Relaxed structures: P63/mmc Pt2B(0001) on Cmce BaSiN2(010)

12 cells of Pt2B(0001) on 2 of BaSiN2(010), with [11-20] along [100]; the film is strained by −0.3% and −4.2% in the plane and +2.7% along its normal. The learned potential PET-MAD placed the film on the substrate, for up to three pairs of terminations. DFT then relaxed up to 6 Å on each side of the interface, with the rest of the substrate held and the rest of the film rigid, and the same atoms of each slab alone.

The interface (36 B, 32 Ba, 64 N, 72 Pt and 32 Si atoms), relaxed in r2SCAN+rVV10:
236
Lattice="5.5994 0 0 0 15.1482 0 0 0 51.2" pbc="T T F"
Ba 2.805 0.371 6.834
Ba 0.004 3.434 6.827
Ba 2.805 7.945 6.834
Ba 0.004 11.008 6.827
N 0 0.67 7.542
N 2.801 3.132 7.543
N 0 8.244 7.542
N 2.801 10.707 7.543
N 1.401 5.685 7.629
N 4.201 5.689 7.626
N 1.401 13.259 7.629
N 4.201 13.263 7.626
Si 2.802 4.818 8.108
Si 0.002 6.558 8.107
Si 2.802 12.392 8.108
Si 0.002 14.132 8.107
Si 0.003 1.087 9.268
Si 2.803 2.716 9.27
Si 0.003 8.661 9.268
Si 2.803 10.29 9.27
N 1.403 1.901 9.831
N 4.201 1.9 9.832
N 2.803 4.391 9.841
N 0.002 6.987 9.838
N 1.403 9.476 9.831
N 4.201 9.474 9.832
N 2.803 11.966 9.841
N 0.002 14.561 9.838
Ba 0.001 4.317 10.563
Ba 2.803 7.06 10.561
Ba 0.001 11.891 10.563
Ba 2.803 14.634 10.561
Ba 0 0.492 12.51
Ba 2.8 3.295 12.51
Ba 0 8.066 12.51
Ba 2.8 10.869 12.51
N 2.8 0.611 13.226
N 0 3.176 13.226
N 2.8 8.185 13.226
N 0 10.75 13.226
N 1.4 5.681 13.275
N 4.2 5.681 13.275
N 1.4 13.255 13.275
N 4.2 13.255 13.275
Si 0 4.85 13.82
Si 2.8 6.511 13.82
Si 0 12.424 13.82
Si 2.8 14.085 13.82
Si 2.8 1.063 14.941
Si 0 2.724 14.941
Si 2.8 8.637 14.941
Si 0 10.298 14.941
N 1.4 1.894 15.486
N 4.2 1.894 15.486
N 0 4.398 15.535
N 2.8 6.963 15.535
N 1.4 9.468 15.486
N 4.2 9.468 15.486
N 0 11.972 15.535
N 2.8 14.537 15.535
Ba 2.8 4.279 16.251
Ba 0 7.082 16.251
Ba 2.8 11.853 16.251
Ba 0 14.656 16.251
Ba 2.8 0.492 18.195
Ba 0 3.295 18.195
Ba 2.8 8.066 18.195
Ba 0 10.869 18.195
N 0 0.611 18.911
N 2.8 3.176 18.911
N 0 8.185 18.911
N 2.8 10.75 18.911
N 1.4 5.681 18.96
N 4.2 5.681 18.96
N 1.4 13.255 18.96
N 4.2 13.255 18.96
Si 2.8 4.85 19.505
Si 0 6.511 19.505
Si 2.8 12.424 19.505
Si 0 14.085 19.505
Si 0 1.063 20.626
Si 2.8 2.724 20.626
Si 0 8.637 20.626
Si 2.8 10.298 20.626
N 1.4 1.894 21.171
N 4.2 1.894 21.171
N 2.8 4.398 21.221
N 0 6.963 21.221
N 1.4 9.468 21.171
N 4.2 9.468 21.171
N 2.8 11.972 21.221
N 0 14.537 21.221
Ba 0 4.279 21.936
Ba 2.8 7.082 21.936
Ba 0 11.853 21.936
Ba 2.8 14.656 21.936
Ba 5.599 0.538 23.909
Ba 2.8 3.257 23.911
Ba 0 8.112 23.91
Ba 2.799 10.832 23.91
N 2.798 0.573 24.555
N 0 3.225 24.555
N 1.4 5.685 24.556
N 4.199 5.686 24.556
N 2.799 8.146 24.554
N 5.597 10.799 24.554
N 1.399 13.26 24.556
N 4.199 13.261 24.555
Si 0 4.898 25.152
Si 2.799 6.474 25.152
Si 5.598 12.472 25.151
Si 2.799 14.049 25.152
Si 2.798 1.011 26.298
Si 5.598 2.788 26.297
Si 2.798 8.584 26.297
Si 5.597 10.362 26.297
N 1.399 1.899 26.685
N 4.198 1.9 26.684
N 1.397 9.472 26.682
N 4.197 9.474 26.684
N 5.599 4.456 26.854
N 2.799 6.917 26.853
N 5.598 12.031 26.852
N 2.798 14.49 26.853
Ba 2.797 4.183 27.763
Ba 5.598 7.202 27.766
Ba 2.796 11.745 27.763
Ba 5.597 14.78 27.765
Pt 1.536 0.847 30.926
Pt 4.332 0.846 30.936
Pt 0.132 3.367 30.903
Pt 1.525 5.896 30.935
Pt 4.327 5.899 30.94
Pt 2.93 8.425 30.899
Pt 4.332 10.947 30.938
Pt 2.941 13.464 30.926
Pt 2.932 3.372 30.989
Pt 0.131 8.424 30.964
Pt 1.533 10.948 30.951
Pt 0.141 13.478 30.953
B 0.13 5.015 32.332
B 1.546 7.557 32.348
B 4.316 7.557 32.349
B 2.938 10.067 32.336
B 1.506 2.499 32.356
B 4.355 2.501 32.363
B 2.927 5.025 32.383
B 0.131 10.079 32.385
B 1.548 12.597 32.364
B 4.326 12.595 32.356
B 0.136 15.132 32.353
B 2.931 15.13 32.35
Pt 1.531 0.853 33.816
Pt 4.335 0.853 33.817
Pt 0.131 3.384 33.813
Pt 2.929 3.364 33.832
Pt 1.528 5.904 33.808
Pt 4.33 5.901 33.81
Pt 0.131 8.423 33.824
Pt 2.932 8.427 33.81
Pt 1.537 10.945 33.822
Pt 4.331 10.948 33.819
Pt 0.135 13.469 33.814
Pt 2.935 13.485 33.81
Pt 0.135 0.004 36.246
Pt 2.934 0.004 36.246
Pt 1.535 2.528 36.246
Pt 4.334 2.528 36.246
Pt 0.135 5.053 36.246
Pt 2.934 5.053 36.246
Pt 1.535 7.578 36.246
Pt 4.334 7.578 36.246
Pt 0.135 10.102 36.246
Pt 2.934 10.102 36.246
Pt 1.535 12.627 36.246
Pt 4.334 12.627 36.246
B 1.534 0.88 37.676
B 4.334 0.88 37.676
B 0.134 3.405 37.676
B 2.934 3.405 37.676
B 1.534 5.929 37.676
B 4.334 5.929 37.676
B 0.134 8.454 37.676
B 2.934 8.454 37.676
B 1.534 10.979 37.676
B 4.334 10.979 37.676
B 0.134 13.503 37.676
B 2.934 13.503 37.676
Pt 0.135 0.003 39.105
Pt 2.934 0.003 39.105
Pt 1.534 2.528 39.105
Pt 4.334 2.528 39.105
Pt 0.135 5.053 39.105
Pt 2.934 5.053 39.105
Pt 1.534 7.577 39.105
Pt 4.334 7.577 39.105
Pt 0.135 10.102 39.105
Pt 2.934 10.102 39.105
Pt 1.534 12.627 39.105
Pt 4.334 12.627 39.105
Pt 1.537 0.907 41.526
Pt 4.337 0.907 41.526
Pt 0.138 3.432 41.526
Pt 2.937 3.432 41.526
Pt 1.537 5.957 41.526
Pt 4.337 5.957 41.526
Pt 0.138 8.481 41.526
Pt 2.937 8.481 41.526
Pt 1.537 11.006 41.526
Pt 4.337 11.006 41.526
Pt 0.138 13.531 41.526
Pt 2.937 13.531 41.526
B 0.139 0.033 43.011
B 2.939 0.033 43.011
B 1.539 2.558 43.011
B 4.339 2.558 43.011
B 0.139 5.083 43.011
B 2.939 5.083 43.011
B 1.539 7.607 43.011
B 4.339 7.607 43.011
B 0.139 10.132 43.011
B 2.939 10.132 43.011
B 1.539 12.657 43.011
B 4.339 12.657 43.011
Pt 1.538 0.906 44.406
Pt 4.338 0.906 44.406
Pt 0.138 3.431 44.406
Pt 2.938 3.431 44.406
Pt 1.538 5.956 44.406
Pt 4.338 5.956 44.406
Pt 0.138 8.48 44.406
Pt 2.938 8.48 44.406
Pt 1.538 11.005 44.406
Pt 4.338 11.005 44.406
Pt 0.138 13.53 44.406
Pt 2.938 13.53 44.406

The strained slab of P63/mmc Pt2B(0001) alone (36 B and 72 Pt atoms), relaxed in r2SCAN+rVV10:
108
Lattice="5.5994 0 0 0 15.1482 0 0 0 26.88" pbc="T T F"
Pt 1.535 0.858 6.704
Pt 4.335 0.858 6.703
Pt 0.135 3.383 6.704
Pt 2.935 3.384 6.704
Pt 1.534 5.909 6.704
Pt 4.334 5.909 6.704
Pt 0.135 8.433 6.704
Pt 2.934 8.433 6.704
Pt 1.535 10.957 6.704
Pt 4.335 10.957 6.704
Pt 0.136 13.481 6.704
Pt 2.935 13.481 6.704
B 1.533 2.512 8.111
B 4.333 2.512 8.111
B 0.133 5.036 8.111
B 2.933 5.036 8.111
B 1.533 7.561 8.111
B 4.333 7.561 8.111
B 0.133 10.086 8.112
B 2.933 10.086 8.112
B 1.533 12.61 8.111
B 4.333 12.61 8.111
B 0.133 15.135 8.111
B 2.933 15.135 8.111
Pt 1.53 0.854 9.585
Pt 4.33 0.855 9.585
Pt 0.13 3.379 9.586
Pt 2.93 3.379 9.586
Pt 1.53 5.903 9.585
Pt 4.33 5.904 9.585
Pt 0.131 8.428 9.585
Pt 2.931 8.428 9.585
Pt 1.53 10.953 9.586
Pt 4.33 10.953 9.586
Pt 0.13 13.478 9.585
Pt 2.93 13.478 9.585
Pt 1.532 2.479 12.011
Pt 4.331 2.479 12.011
Pt 0.132 5.004 12.011
Pt 2.931 5.004 12.011
Pt 1.532 7.529 12.011
Pt 4.331 7.529 12.011
Pt 0.132 10.053 12.011
Pt 2.931 10.053 12.011
Pt 1.532 12.578 12.011
Pt 4.331 12.578 12.011
Pt 0.132 15.103 12.011
Pt 2.931 15.103 12.011
B 1.531 0.831 13.441
B 4.331 0.831 13.441
B 0.131 3.356 13.441
B 2.931 3.356 13.441
B 1.531 5.88 13.441
B 4.331 5.88 13.441
B 0.131 8.405 13.441
B 2.931 8.405 13.441
B 1.531 10.93 13.441
B 4.331 10.93 13.441
B 0.131 13.454 13.441
B 2.931 13.454 13.441
Pt 1.531 2.479 14.869
Pt 4.331 2.479 14.869
Pt 0.131 5.003 14.869
Pt 2.931 5.003 14.869
Pt 1.531 7.528 14.869
Pt 4.331 7.528 14.869
Pt 0.131 10.053 14.869
Pt 2.931 10.053 14.869
Pt 1.531 12.578 14.869
Pt 4.331 12.578 14.869
Pt 0.131 15.102 14.869
Pt 2.931 15.102 14.869
Pt 1.534 0.858 17.29
Pt 4.334 0.858 17.29
Pt 0.135 3.383 17.29
Pt 2.934 3.383 17.29
Pt 1.534 5.908 17.29
Pt 4.334 5.908 17.29
Pt 0.135 8.432 17.29
Pt 2.934 8.432 17.29
Pt 1.534 10.957 17.29
Pt 4.334 10.957 17.29
Pt 0.135 13.482 17.29
Pt 2.934 13.482 17.29
B 1.536 2.509 18.775
B 4.335 2.509 18.775
B 0.136 5.034 18.775
B 2.936 5.034 18.775
B 1.536 7.558 18.775
B 4.335 7.558 18.775
B 0.136 10.083 18.775
B 2.936 10.083 18.775
B 1.536 12.608 18.775
B 4.335 12.608 18.775
B 0.136 15.133 18.775
B 2.936 15.133 18.775
Pt 1.535 0.857 20.171
Pt 4.334 0.857 20.171
Pt 0.135 3.382 20.171
Pt 2.934 3.382 20.171
Pt 1.535 5.907 20.171
Pt 4.334 5.907 20.171
Pt 0.135 8.431 20.171
Pt 2.934 8.431 20.171
Pt 1.535 10.956 20.171
Pt 4.334 10.956 20.171
Pt 0.135 13.481 20.171
Pt 2.934 13.481 20.171
